Relaxed structures from a DFT study of the Σ29 (520)[001] symmetric tilt grain boundary in fcc Cu

They can include metastable forms and reference structures, such as a clean host or a free molecule. Learned potentials proposed many of the starting structures, and made any amorphous part.

One form of the boundary (Cu70), relaxed in r2SCAN:
70
Lattice="3.5757 0 0 1.7878 9.6277 0 0 0 23.8161" pbc="T T T"
Cu 2.682 7.173 0.081
Cu 2.682 1.461 0.557
Cu 4.47 5.508 0.738
Cu 2.682 9.464 1.186
Cu 2.682 3.795 1.465
Cu 4.47 7.841 1.763
Cu 0.894 2.114 2.242
Cu 2.682 6.159 2.394
Cu 2.682 0.489 2.927
Cu 0.894 4.53 2.992
Cu 2.682 8.47 3.52
Cu 2.682 2.772 3.803
Cu 4.47 6.77 3.951
Cu 0.894 1.135 5.105
Cu 0.894 3.617 5.105
Cu 2.682 5.327 5.105
Cu 4.47 8.996 5.105
Cu 4.47 6.77 6.259
Cu 2.682 2.772 6.408
Cu 2.682 8.47 6.691
Cu 0.894 4.53 7.219
Cu 2.682 0.489 7.284
Cu 2.682 6.159 7.817
Cu 0.894 2.114 7.969
Cu 4.47 7.841 8.448
Cu 2.682 3.795 8.746
Cu 2.682 9.464 9.025
Cu 4.47 5.508 9.473
Cu 2.682 1.461 9.653
Cu 2.682 7.173 10.13
Cu 0.894 3.123 10.338
Cu 4.47 8.815 10.758
Cu 2.682 4.814 11.059
Cu 0.894 0.813 11.361
Cu 4.47 6.505 11.781
Cu 2.682 2.455 11.989
Cu 2.682 8.167 12.465
Cu 0.894 4.119 12.646
Cu 2.682 0.164 13.094
Cu 2.682 5.833 13.373
Cu 0.894 1.787 13.671
Cu 4.47 7.513 14.15
Cu 2.682 3.469 14.302
Cu 2.682 9.139 14.835
Cu 4.47 5.098 14.9
Cu 2.682 1.158 15.428
Cu 2.682 6.856 15.711
Cu 0.894 2.858 15.859
Cu 0.894 0.632 17.013
Cu 2.682 4.301 17.013
Cu 4.47 6.011 17.013
Cu 4.47 8.493 17.013
Cu 0.894 2.858 18.167
Cu 2.682 6.856 18.316
Cu 2.682 1.158 18.599
Cu 4.47 5.098 19.127
Cu 2.682 9.139 19.192
Cu 2.682 3.469 19.725
Cu 4.47 7.513 19.877
Cu 0.894 1.787 20.356
Cu 2.682 5.833 20.654
Cu 2.682 0.164 20.933
Cu 0.894 4.119 21.381
Cu 2.682 8.167 21.562
Cu 2.682 2.455 22.038
Cu 4.47 6.505 22.246
Cu 0.894 0.813 22.666
Cu 2.682 4.814 22.967
Cu 4.47 8.815 23.269
Cu 0.894 3.123 23.689

One form of the boundary (Cu76), relaxed in r2SCAN:
76
Lattice="3.5757 0 0 1.7878 9.6277 0 0 0 25.9227" pbc="T T T"
Cu 3.576 7.276 0.384
Cu 3.576 1.676 0.614
Cu 1.788 5.633 1.014
Cu 1.788 0 1.321
Cu 3.576 3.994 1.628
Cu 1.788 7.952 2.028
Cu 1.788 2.352 2.258
Cu 3.576 6.288 2.704
Cu 3.576 0.677 2.943
Cu 1.788 4.646 3.336
Cu 3.576 8.618 3.665
Cu 3.576 3.024 3.952
Cu 1.788 6.945 4.364
Cu 1.788 1.389 4.539
Cu 3.576 5.293 5.059
Cu 1.788 9.253 5.25
Cu 1.788 3.697 5.679
Cu 3.576 7.598 6.101
Cu 3.576 2.024 6.251
Cu 1.788 5.967 6.644
Cu 1.788 0.33 6.676
Cu 1.788 2.584 7.802
Cu 3.576 4.417 7.802
Cu 1.788 8.389 7.802
Cu 1.788 0.33 8.928
Cu 1.788 5.967 8.96
Cu 3.576 2.024 9.352
Cu 3.576 7.598 9.503
Cu 1.788 3.697 9.925
Cu 1.788 9.253 10.354
Cu 3.576 5.293 10.545
Cu 1.788 1.389 11.064
Cu 1.788 6.945 11.239
Cu 3.576 3.024 11.652
Cu 3.576 8.618 11.939
Cu 1.788 4.646 12.267
Cu 3.576 0.677 12.661
Cu 3.576 6.288 12.899
Cu 1.788 2.352 13.345
Cu 1.788 7.952 13.575
Cu 3.576 3.994 13.976
Cu 1.788 0 14.282
Cu 1.788 5.633 14.589
Cu 3.576 1.676 14.989
Cu 3.576 7.276 15.22
Cu 1.788 3.34 15.666
Cu 1.788 8.951 15.904
Cu 3.576 4.981 16.298
Cu 1.788 1.01 16.626
Cu 1.788 6.604 16.913
Cu 3.576 2.682 17.325
Cu 3.576 8.238 17.501
Cu 1.788 4.335 18.02
Cu 3.576 0.374 18.211
Cu 3.576 5.931 18.64
Cu 1.788 2.03 19.062
Cu 1.788 7.604 19.212
Cu 3.576 3.661 19.605
Cu 3.576 9.297 19.637
Cu 3.576 1.238 20.763
Cu 1.788 5.211 20.763
Cu 3.576 7.044 20.763
Cu 3.576 3.661 21.921
Cu 3.576 9.297 21.889
Cu 1.788 7.604 22.314
Cu 1.788 2.03 22.464
Cu 3.576 5.931 22.886
Cu 3.576 0.374 23.315
Cu 1.788 4.335 23.506
Cu 3.576 8.238 24.026
Cu 3.576 2.682 24.201
Cu 1.788 6.604 24.613
Cu 1.788 1.01 24.9
Cu 3.576 4.981 25.228
Cu 1.788 8.951 25.622
Cu 1.788 3.34 25.86

One form of the boundary (Cu146), relaxed in r2SCAN:
146
Lattice="7.1513 0 0 -1.7878 9.6277 0 0 0 24.8386" pbc="T T T"
Cu -0.003 5.654 0.076
Cu 3.578 5.66 0.065
Cu 0 0 0.423
Cu 3.576 0 0.423
Cu 1.785 3.967 0.782
Cu 5.366 3.973 0.771
Cu 0.011 7.995 1.037
Cu 3.565 7.991 1.039
Cu -0.001 2.296 1.449
Cu 3.577 2.301 1.499
Cu 1.785 6.335 1.695
Cu 5.367 6.332 1.706
Cu 1.804 0.647 2.137
Cu 5.347 0.646 2.139
Cu 0 4.647 2.401
Cu 3.575 4.666 2.365
Cu 5.361 8.644 2.737
Cu 1.79 8.663 2.769
Cu 1.763 2.958 3.107
Cu 5.388 2.96 3.104
Cu 0.007 7.026 3.332
Cu 3.569 7.018 3.337
Cu -0.001 1.283 3.77
Cu 3.576 1.307 3.925
Cu 1.776 5.305 4
Cu 5.376 5.299 4.001
Cu -0.014 9.309 4.492
Cu 3.59 9.311 4.499
Cu 3.574 3.692 4.617
Cu 0.002 3.658 4.8
Cu 5.362 7.635 5.042
Cu 1.791 7.654 5.079
Cu 1.632 1.957 5.429
Cu 5.516 1.965 5.428
Cu 3.575 5.933 5.494
Cu 0.001 5.959 5.497
Cu 3.592 0.219 6.633
Cu -0.011 0.335 6.633
Cu 3.573 2.609 6.633
Cu 1.752 4.381 6.633
Cu 5.399 4.38 6.633
Cu 3.609 8.143 6.633
Cu -0.031 8.172 6.633
Cu 1.632 1.957 7.837
Cu 5.516 1.965 7.838
Cu 3.575 5.933 7.772
Cu 0.001 5.959 7.77
Cu 5.362 7.635 8.224
Cu 1.791 7.654 8.188
Cu 0.002 3.658 8.467
Cu 3.574 3.692 8.649
Cu -0.014 9.309 8.774
Cu 3.59 9.311 8.767
Cu 3.576 1.307 9.341
Cu 1.776 5.305 9.267
Cu 5.376 5.299 9.265
Cu -0.001 1.283 9.497
Cu 0.007 7.026 9.934
Cu 3.569 7.018 9.929
Cu 1.763 2.958 10.159
Cu 5.388 2.96 10.162
Cu 5.361 8.644 10.53
Cu 1.79 8.663 10.497
Cu 0 4.647 10.865
Cu 3.575 4.666 10.901
Cu 1.804 0.647 11.129
Cu 5.347 0.646 11.127
Cu 1.785 6.335 11.572
Cu 5.367 6.332 11.56
Cu -0.001 2.296 11.817
Cu 3.577 2.301 11.767
Cu 0.011 7.995 12.23
Cu 3.565 7.991 12.227
Cu 1.785 3.967 12.485
Cu 5.366 3.973 12.495
Cu 0 0 12.843
Cu 3.576 0 12.843
Cu -0.003 5.654 13.19
Cu 3.578 5.66 13.201
Cu 1.799 1.637 13.459
Cu 5.352 1.633 13.456
Cu 1.787 7.327 13.919
Cu 5.365 7.332 13.869
Cu -0.003 3.296 14.126
Cu 3.579 3.293 14.114
Cu 0.017 8.982 14.559
Cu 3.559 8.981 14.557
Cu 1.788 4.962 14.785
Cu 5.363 4.981 14.82
Cu 0.002 0.984 15.156
Cu 3.573 0.965 15.189
Cu -0.024 6.668 15.523
Cu 3.6 6.669 15.527
Cu 1.795 2.61 15.756
Cu 5.356 2.601 15.751
Cu 5.365 8.345 16.189
Cu 1.788 8.321 16.344
Cu -0.013 4.329 16.42
Cu 3.588 4.323 16.419
Cu 1.773 0.317 16.918
Cu 5.378 0.319 16.911
Cu 1.789 5.935 17.037
Cu 5.361 5.97 17.219
Cu 0.001 1.993 17.461
Cu 3.573 1.974 17.498
Cu -0.153 7.663 17.847
Cu 3.732 7.671 17.848
Cu 1.788 3.695 17.913
Cu 5.362 3.668 17.916
Cu 1.754 1.485 19.052
Cu 5.395 1.456 19.052
Cu -0.036 5.248 19.052
Cu 3.611 5.246 19.052
Cu 1.791 7.019 19.052
Cu 5.375 9.293 19.052
Cu 1.771 9.409 19.052
Cu 1.788 3.695 20.192
Cu 5.362 3.668 20.189
Cu -0.153 7.663 20.258
Cu 3.732 7.671 20.256
Cu 0.001 1.993 20.644
Cu 3.573 1.974 20.607
Cu 5.361 5.97 20.886
Cu 1.789 5.935 21.068
Cu 1.773 0.317 21.187
Cu 5.378 0.319 21.194
Cu -0.013 4.329 21.684
Cu 3.588 4.323 21.686
Cu 1.788 8.321 21.76
Cu 5.365 8.345 21.916
Cu 1.795 2.61 22.348
Cu 5.356 2.601 22.353
Cu -0.024 6.668 22.582
Cu 3.6 6.669 22.578
Cu 0.002 0.984 22.949
Cu 3.573 0.965 22.916
Cu 1.788 4.962 23.32
Cu 5.363 4.981 23.285
Cu 0.017 8.982 23.546
Cu 3.559 8.981 23.548
Cu -0.003 3.296 23.979
Cu 3.579 3.293 23.991
Cu 1.787 7.327 24.186
Cu 5.365 7.332 24.236
Cu 1.799 1.637 24.646
Cu 5.352 1.633 24.649

One form of the boundary (Cu72), relaxed in r2SCAN:
72
Lattice="3.5757 0 0 1.7878 9.6277 0 0 0 24.4678" pbc="T T T"
Cu 0.894 1.346 0.133
Cu 2.682 5.302 0.529
Cu 4.47 9.304 0.848
Cu 0.894 3.651 1.158
Cu 2.682 7.636 1.543
Cu 2.682 1.992 1.806
Cu 4.47 5.977 2.191
Cu 0.894 0.324 2.501
Cu 2.682 4.326 2.82
Cu 4.47 8.282 3.216
Cu 0.894 2.668 3.442
Cu 2.682 6.644 3.879
Cu 2.682 0.97 4.131
Cu 4.47 5.009 4.477
Cu 2.682 8.926 4.898
Cu 2.682 3.316 5.104
Cu 4.47 7.295 5.605
Cu 0.894 1.688 5.684
Cu 2.682 5.643 6.212
Cu 4.47 9.572 6.477
Cu 0.894 3.932 6.644
Cu 0.894 0.766 7.791
Cu 2.682 2.48 7.791
Cu 4.47 6.168 7.791
Cu 2.682 7.926 7.791
Cu 0.894 3.932 8.939
Cu 4.47 9.572 9.106
Cu 2.682 5.643 9.371
Cu 0.894 1.688 9.899
Cu 4.47 7.295 9.977
Cu 2.682 3.316 10.479
Cu 2.682 8.926 10.685
Cu 4.47 5.009 11.106
Cu 2.682 0.97 11.451
Cu 2.682 6.644 11.704
Cu 0.894 2.668 12.141
Cu 4.47 8.282 12.367
Cu 2.682 4.326 12.763
Cu 0.894 0.324 13.082
Cu 4.47 5.977 13.392
Cu 2.682 1.992 13.776
Cu 2.682 7.636 14.04
Cu 0.894 3.651 14.425
Cu 4.47 9.304 14.734
Cu 2.682 5.302 15.054
Cu 0.894 1.346 15.449
Cu 4.47 6.96 15.676
Cu 2.682 2.983 16.113
Cu 2.682 8.658 16.365
Cu 0.894 4.619 16.71
Cu 2.682 0.701 17.132
Cu 2.682 6.312 17.338
Cu 0.894 2.333 17.839
Cu 4.47 7.94 17.918
Cu 2.682 3.985 18.446
Cu 0.894 0.056 18.711
Cu 4.47 5.696 18.877
Cu 2.682 1.702 20.025
Cu 0.894 3.46 20.025
Cu 2.682 7.148 20.025
Cu 4.47 8.862 20.025
Cu 4.47 5.696 21.173
Cu 0.894 0.056 21.34
Cu 2.682 3.985 21.605
Cu 4.47 7.94 22.132
Cu 0.894 2.333 22.211
Cu 2.682 6.312 22.713
Cu 2.682 0.701 22.919
Cu 0.894 4.619 23.34
Cu 2.682 8.658 23.685
Cu 2.682 2.983 23.938
Cu 4.47 6.96 24.375

One form of the boundary (Cu146), relaxed in r2SCAN:
146
Lattice="7.1513 0 0 -1.7878 9.6277 0 0 0 24.8588" pbc="T T T"
Cu 0.015 8.476 0.063
Cu 3.561 8.476 0.068
Cu 0 2.813 0.445
Cu 3.575 2.81 0.459
Cu 1.788 6.823 0.709
Cu 5.363 6.82 0.724
Cu 1.802 1.156 1.1
Cu 5.35 1.156 1.105
Cu -0.004 5.16 1.401
Cu 3.58 5.164 1.373
Cu 5.361 9.125 1.735
Cu 1.79 9.148 1.761
Cu 1.777 3.472 2.109
Cu 5.375 3.478 2.1
Cu 0 7.494 2.374
Cu 3.577 7.476 2.395
Cu 0.001 1.798 2.75
Cu 3.574 1.848 2.824
Cu 1.785 5.822 3.039
Cu 5.366 5.831 3.048
Cu 1.756 0.165 3.426
Cu 5.392 0.172 3.417
Cu 3.577 4.224 3.647
Cu -0.001 4.158 3.73
Cu 1.796 8.109 4.06
Cu 5.355 8.136 4.093
Cu 1.634 2.449 4.463
Cu 5.516 2.444 4.459
Cu -0.002 6.507 4.644
Cu 3.579 6.5 4.73
Cu 3.568 0.756 5.063
Cu 0.009 0.806 5.337
Cu 1.723 4.781 5.381
Cu 5.429 4.773 5.377
Cu 0.018 8.728 5.648
Cu 3.558 8.782 5.642
Cu 3.574 3.096 5.677
Cu 1.941 1.45 6.796
Cu 5.214 1.471 6.795
Cu 3.582 5.334 6.796
Cu -0.008 5.63 6.803
Cu 1.88 7.228 6.789
Cu 5.273 7.264 6.797
Cu 0.009 3.113 6.951
Cu 3.575 3.095 7.919
Cu 0.024 8.718 7.948
Cu 3.552 8.774 7.954
Cu 1.732 4.788 8.222
Cu 5.42 4.779 8.226
Cu 0.009 0.784 8.262
Cu 3.567 0.753 8.532
Cu 3.578 6.494 8.868
Cu -0.002 6.505 8.962
Cu 1.631 2.442 9.127
Cu 5.52 2.437 9.129
Cu 1.797 8.104 9.54
Cu 5.355 8.13 9.503
Cu 0 4.15 9.854
Cu 3.576 4.219 9.954
Cu 1.757 0.159 10.172
Cu 5.391 0.166 10.18
Cu 1.786 5.817 10.562
Cu 5.365 5.827 10.553
Cu 0.001 1.791 10.849
Cu 3.574 1.844 10.769
Cu 0 7.489 11.227
Cu 3.577 7.472 11.204
Cu 1.775 3.465 11.486
Cu 5.376 3.47 11.493
Cu 1.79 9.143 11.837
Cu 5.361 9.12 11.861
Cu -0.004 5.151 12.192
Cu 3.579 5.158 12.226
Cu 1.802 1.151 12.497
Cu 5.349 1.152 12.493
Cu 1.788 6.818 12.889
Cu 5.363 6.815 12.874
Cu 3.575 2.804 13.139
Cu 0 2.807 13.154
Cu 0.014 8.472 13.534
Cu 3.562 8.472 13.53
Cu 1.784 4.464 13.802
Cu 5.368 4.468 13.83
Cu 0.003 0.503 14.164
Cu 3.574 0.48 14.191
Cu -0.011 6.15 14.529
Cu 3.587 6.156 14.538
Cu 5.364 2.134 14.803
Cu 1.787 2.151 14.824
Cu 5.362 7.83 15.179
Cu 1.79 7.78 15.254
Cu -0.003 3.796 15.477
Cu 3.578 3.806 15.469
Cu -0.029 9.456 15.846
Cu 3.607 9.462 15.855
Cu 1.787 5.404 16.076
Cu 5.364 5.47 16.16
Cu 0.008 1.492 16.522
Cu 3.567 1.519 16.49
Cu -0.152 7.184 16.888
Cu 3.729 7.179 16.892
Cu 5.366 3.12 17.073
Cu 1.784 3.128 17.16
Cu 1.796 8.871 17.493
Cu 3.64 4.847 17.811
Cu -0.065 4.855 17.806
Cu 5.355 8.821 17.767
Cu 1.805 0.845 18.071
Cu 5.345 0.899 18.078
Cu 1.789 6.532 18.107
Cu 0.09 2.363 19.227
Cu 3.484 2.4 19.218
Cu 5.371 3.998 19.232
Cu 1.781 4.294 19.225
Cu 0.149 8.157 19.225
Cu 3.423 8.178 19.225
Cu 5.354 6.515 19.38
Cu 1.789 6.533 20.348
Cu 1.812 0.854 20.383
Cu 5.339 0.909 20.377
Cu -0.056 4.848 20.656
Cu 3.631 4.84 20.651
Cu 5.354 8.844 20.691
Cu 1.796 8.875 20.961
Cu 1.786 3.133 21.297
Cu 5.365 3.123 21.391
Cu -0.157 7.19 21.559
Cu 3.732 7.186 21.556
Cu 0.009 1.498 21.933
Cu 3.567 1.524 21.97
Cu 5.364 5.478 22.284
Cu 1.787 5.409 22.383
Cu -0.028 9.462 22.61
Cu 3.606 9.468 22.601
Cu -0.002 3.801 22.982
Cu 3.578 3.81 22.992
Cu 1.789 7.784 23.199
Cu 5.362 7.837 23.279
Cu 1.787 2.156 23.633
Cu 5.364 2.138 23.656
Cu -0.013 6.157 23.923
Cu 3.589 6.162 23.916
Cu 0.003 0.508 24.291
Cu 3.573 0.484 24.266
Cu 5.367 4.477 24.621
Cu 1.784 4.47 24.656

The cleaved cell (Cu70), relaxed in r2SCAN:
70
Lattice="3.5757 0 0 1.7878 9.6277 0 0 0 36.8161" pbc="T T F"
Cu 0.896 3.544 6.962
Cu 4.472 9.165 7.249
Cu 2.684 5.165 7.561
Cu 0.896 1.171 7.797
Cu 4.472 6.818 8.127
Cu 2.684 2.805 8.429
Cu 2.684 8.453 8.742
Cu 0.896 4.526 9.161
Cu 2.684 0.519 9.453
Cu 2.684 6.192 9.818
Cu 0.896 2.178 10.116
Cu 4.472 7.825 10.466
Cu 2.684 3.834 10.791
Cu 2.684 9.462 11.107
Cu 4.472 5.5 11.474
Cu 2.684 1.489 11.763
Cu 2.684 7.164 12.154
Cu 0.896 3.154 12.431
Cu 4.472 8.813 12.81
Cu 2.684 4.832 13.115
Cu 0.896 0.826 13.437
Cu 4.472 6.506 13.816
Cu 2.684 2.476 14.075
Cu 2.684 8.169 14.506
Cu 0.896 4.142 14.724
Cu 2.684 0.171 15.155
Cu 2.684 5.845 15.434
Cu 0.896 1.799 15.745
Cu 4.472 7.517 16.195
Cu 2.684 3.483 16.373
Cu 2.684 9.146 16.885
Cu 4.472 5.113 16.971
Cu 2.684 1.165 17.492
Cu 2.684 6.87 17.77
Cu 0.896 2.872 17.927
Cu 0.896 0.634 19.074
Cu 2.684 4.314 19.09
Cu 4.472 6.033 19.077
Cu 4.472 8.503 19.053
Cu 0.896 2.852 20.23
Cu 2.684 6.852 20.392
Cu 2.684 1.149 20.663
Cu 4.472 5.098 21.181
Cu 2.684 9.134 21.258
Cu 2.684 3.473 21.772
Cu 4.472 7.505 21.951
Cu 0.896 1.785 22.411
Cu 2.684 5.825 22.728
Cu 2.684 0.153 22.996
Cu 0.896 4.12 23.434
Cu 2.684 8.151 23.637
Cu 2.684 2.459 24.071
Cu 4.472 6.484 24.334
Cu 0.896 0.807 24.71
Cu 2.684 4.802 25.051
Cu 4.472 8.789 25.338
Cu 0.896 3.12 25.737
Cu 2.684 7.141 25.996
Cu 2.684 1.475 26.391
Cu 4.472 5.484 26.677
Cu 2.684 9.47 27.026
Cu 2.684 3.815 27.36
Cu 4.472 7.812 27.655
Cu 0.896 2.11 28.095
Cu 2.684 6.105 28.368
Cu 2.684 0.473 28.717
Cu 0.896 4.47 29.004
Cu 2.684 8.442 29.27
Cu 2.684 2.84 29.569
Cu 4.472 6.821 29.854

The cleaved cell (Cu70), relaxed in r2SCAN:
70
Lattice="3.5757 0 0 1.7878 9.6277 0 0 0 36.8161" pbc="T T F"
Cu 0.896 3.576 6.498
Cu 2.684 5.14 7.106
Cu 4.472 6.766 7.721
Cu 2.684 2.789 7.974
Cu 2.684 8.402 8.325
Cu 0.896 4.459 8.698
Cu 2.684 0.445 8.892
Cu 2.684 6.144 9.354
Cu 0.896 2.079 9.52
Cu 4.472 7.802 9.972
Cu 2.684 3.783 10.3
Cu 2.684 9.436 10.581
Cu 4.472 5.466 10.986
Cu 2.684 1.445 11.214
Cu 2.684 7.136 11.666
Cu 0.896 3.097 11.89
Cu 4.472 8.776 12.296
Cu 2.684 4.792 12.611
Cu 0.896 0.783 12.901
Cu 4.472 6.473 13.312
Cu 2.684 2.432 13.537
Cu 2.684 8.139 14.01
Cu 0.896 4.101 14.195
Cu 2.684 0.137 14.63
Cu 2.684 5.816 14.926
Cu 0.896 1.761 15.2
Cu 4.472 7.491 15.685
Cu 2.684 3.449 15.837
Cu 2.684 9.125 16.368
Cu 4.472 5.079 16.456
Cu 2.684 1.128 16.961
Cu 2.684 6.856 17.253
Cu 0.896 2.825 17.376
Cu 2.684 4.315 18.465
Cu 0.896 0.631 18.553
Cu 4.472 6.03 18.556
Cu 4.472 8.504 18.686
Cu 0.896 2.902 19.68
Cu 2.684 6.864 19.875
Cu 2.684 1.188 20.125
Cu 4.472 5.133 20.67
Cu 2.684 9.156 20.742
Cu 2.684 3.509 21.237
Cu 4.472 7.534 21.438
Cu 0.896 1.823 21.858
Cu 2.684 5.859 22.214
Cu 2.684 0.191 22.462
Cu 0.896 4.158 22.903
Cu 2.684 8.182 23.127
Cu 2.684 2.499 23.526
Cu 4.472 6.516 23.825
Cu 0.896 0.851 24.161
Cu 2.684 4.843 24.531
Cu 4.472 8.828 24.806
Cu 0.896 3.173 25.19
Cu 2.684 7.17 25.487
Cu 2.684 1.521 25.832
Cu 4.472 5.513 26.178
Cu 2.684 9.495 26.481
Cu 2.684 3.865 26.852
Cu 4.472 7.838 27.134
Cu 0.896 2.217 27.493
Cu 2.684 6.147 27.87
Cu 2.684 0.544 28.124
Cu 0.896 4.511 28.52
Cu 2.684 8.472 28.829
Cu 2.684 2.841 29.117
Cu 4.472 6.864 29.395
Cu 0.896 1.189 29.729
Cu 4.472 9.2 30.318
